Relaxed structures from a DFT study of CH2CHC adsorbed on Al-terminated θ-CuAl2(001)

They can include metastable forms and reference structures, such as a clean host or a free molecule. Learned potentials proposed many of the starting structures, and made any amorphous part.

A slab (Al64C3Cu24H3), relaxed in rev-vdW-DF2 with the first 48 atoms held:
94
Lattice="12.0884 0 0 0 12.0884 0 0 0 25" pbc="T T F"
Al 3.979 0.957 6
Al 10.023 0.957 6
Al 0.957 2.065 6
Al 7.001 2.065 6
Al 5.088 3.979 6
Al 11.132 3.979 6
Al 2.065 5.088 6
Al 8.11 5.088 6
Al 3.979 7.001 6
Al 10.023 7.001 6
Al 0.957 8.11 6
Al 7.001 8.11 6
Al 5.088 10.023 6
Al 11.132 10.023 6
Al 2.065 11.132 6
Al 8.11 11.132 6
Cu 0 0 7.218
Cu 6.044 0 7.218
Cu 3.022 3.022 7.218
Cu 9.066 3.022 7.218
Cu 0 6.044 7.218
Cu 6.044 6.044 7.218
Cu 3.022 9.066 7.218
Cu 9.066 9.066 7.218
Al 2.065 0.957 8.435
Al 8.11 0.957 8.435
Al 5.088 2.065 8.435
Al 11.132 2.065 8.435
Al 0.957 3.979 8.435
Al 7.001 3.979 8.435
Al 3.979 5.088 8.435
Al 10.023 5.088 8.435
Al 2.065 7.001 8.435
Al 8.11 7.001 8.435
Al 5.088 8.11 8.435
Al 11.132 8.11 8.435
Al 0.957 10.023 8.435
Al 7.001 10.023 8.435
Al 3.979 11.132 8.435
Al 10.023 11.132 8.435
Cu 0 0 9.653
Cu 6.044 0 9.653
Cu 3.022 3.022 9.653
Cu 9.066 3.022 9.653
Cu 0 6.044 9.653
Cu 6.044 6.044 9.653
Cu 3.022 9.066 9.653
Cu 9.066 9.066 9.653
Al 3.975 0.964 10.825
Al 10.018 0.951 10.845
Al 7.018 2.037 10.828
Al 0.957 2.094 10.798
Al 5.132 3.932 10.756
Al 11.157 3.978 10.807
Al 8.135 5.093 10.816
Al 10.023 6.988 10.826
Al 0.951 8.114 10.778
Al 6.984 8.103 10.78
Al 5.09 10.004 10.783
Al 11.132 10.016 10.822
Al 2.079 11.166 10.805
Al 2.054 5.102 10.9
Al 3.976 7.026 10.863
Al 8.101 11.116 10.874
Cu 12.083 0.03 12.128
Cu 9.092 3.01 12.13
Cu 3.023 3.064 12.132
Cu 0.025 6.021 12.145
Cu 6.065 6.04 12.096
Cu 3.035 9.108 12.09
Cu 9.011 9.059 12.159
Cu 6.045 12.008 12.162
Al 4.001 5.118 12.984
Al 8.137 0.921 13.134
Al 2.053 1.012 13.146
Al 5.123 2.061 13.113
Al 11.319 2.255 13.058
Al 6.973 3.932 13.091
Al 10.026 5.09 13.131
Al 8.144 6.935 13.114
Al 11.144 8.147 13.102
Al 6.652 9.652 13.073
Al 0.933 10.031 13.087
Al 3.892 11.209 13.096
Al 9.994 11.16 13.124
Al 1.851 7.264 13.219
Al 1.115 4.091 13.518
Al 4.73 7.759 13.525
C 3.32 6.543 14.367
C 3.097 5.444 15.208
C 1.794 4.793 15.378
H 0.992 5.51 15.624
H 3.944 4.987 15.753
H 1.801 3.97 16.106

A slab (Al64C3Cu24H3), relaxed in rev-vdW-DF2 with the first 48 atoms held:
94
Lattice="12.0884 0 0 0 12.0884 0 0 0 25" pbc="T T F"
Al 3.979 0.957 6
Al 10.023 0.957 6
Al 0.957 2.065 6
Al 7.001 2.065 6
Al 5.088 3.979 6
Al 11.132 3.979 6
Al 2.065 5.088 6
Al 8.11 5.088 6
Al 3.979 7.001 6
Al 10.023 7.001 6
Al 0.957 8.11 6
Al 7.001 8.11 6
Al 5.088 10.023 6
Al 11.132 10.023 6
Al 2.065 11.132 6
Al 8.11 11.132 6
Cu 0 0 7.218
Cu 6.044 0 7.218
Cu 3.022 3.022 7.218
Cu 9.066 3.022 7.218
Cu 0 6.044 7.218
Cu 6.044 6.044 7.218
Cu 3.022 9.066 7.218
Cu 9.066 9.066 7.218
Al 2.065 0.957 8.435
Al 8.11 0.957 8.435
Al 5.088 2.065 8.435
Al 11.132 2.065 8.435
Al 0.957 3.979 8.435
Al 7.001 3.979 8.435
Al 3.979 5.088 8.435
Al 10.023 5.088 8.435
Al 2.065 7.001 8.435
Al 8.11 7.001 8.435
Al 5.088 8.11 8.435
Al 11.132 8.11 8.435
Al 0.957 10.023 8.435
Al 7.001 10.023 8.435
Al 3.979 11.132 8.435
Al 10.023 11.132 8.435
Cu 0 0 9.653
Cu 6.044 0 9.653
Cu 3.022 3.022 9.653
Cu 9.066 3.022 9.653
Cu 0 6.044 9.653
Cu 6.044 6.044 9.653
Cu 3.022 9.066 9.653
Cu 9.066 9.066 9.653
Al 3.959 0.956 10.783
Al 10.021 0.965 10.81
Al 6.999 2.062 10.829
Al 5.108 3.955 10.802
Al 11.159 3.95 10.842
Al 2.058 5.091 10.809
Al 8.116 5.094 10.828
Al 3.957 6.997 10.821
Al 10.016 6.994 10.828
Al 0.961 8.111 10.829
Al 6.976 8.134 10.801
Al 11.156 10.001 10.802
Al 2.067 11.152 10.783
Al 8.114 11.154 10.821
Al 0.967 2.054 10.871
Al 5.069 10.042 10.878
Cu 3.026 3.021 12.081
Cu 6.03 6.034 12.116
Cu 9.077 9.08 12.116
Cu 0 12.083 12.079
Cu 9.082 3.028 12.153
Cu 12.082 6.029 12.153
Cu 3.028 9.12 12.158
Cu 5.991 12.083 12.159
Al 8.126 0.913 13.116
Al 5.058 2.079 13.134
Al 6.937 3.922 13.098
Al 3.947 5.096 13.098
Al 9.932 5.177 13.087
Al 2.108 6.984 13.116
Al 8.085 7.026 13.12
Al 5.124 8.131 13.106
Al 11.19 8.174 13.097
Al 6.981 9.987 13.106
Al 0.944 10.054 13.134
Al 10.014 11.161 13.097
Al 3.66 11.45 13.073
Al 11.051 1.976 13.202
Al 1.028 4.043 13.184
Al 1.76 1.257 13.486
C 0.47 2.543 14.392
C 0.283 2.761 15.828
H 11.616 3.503 16.132
H 1.718 1.384 16.604
C 0.952 2.136 16.818
H 0.752 2.359 17.866
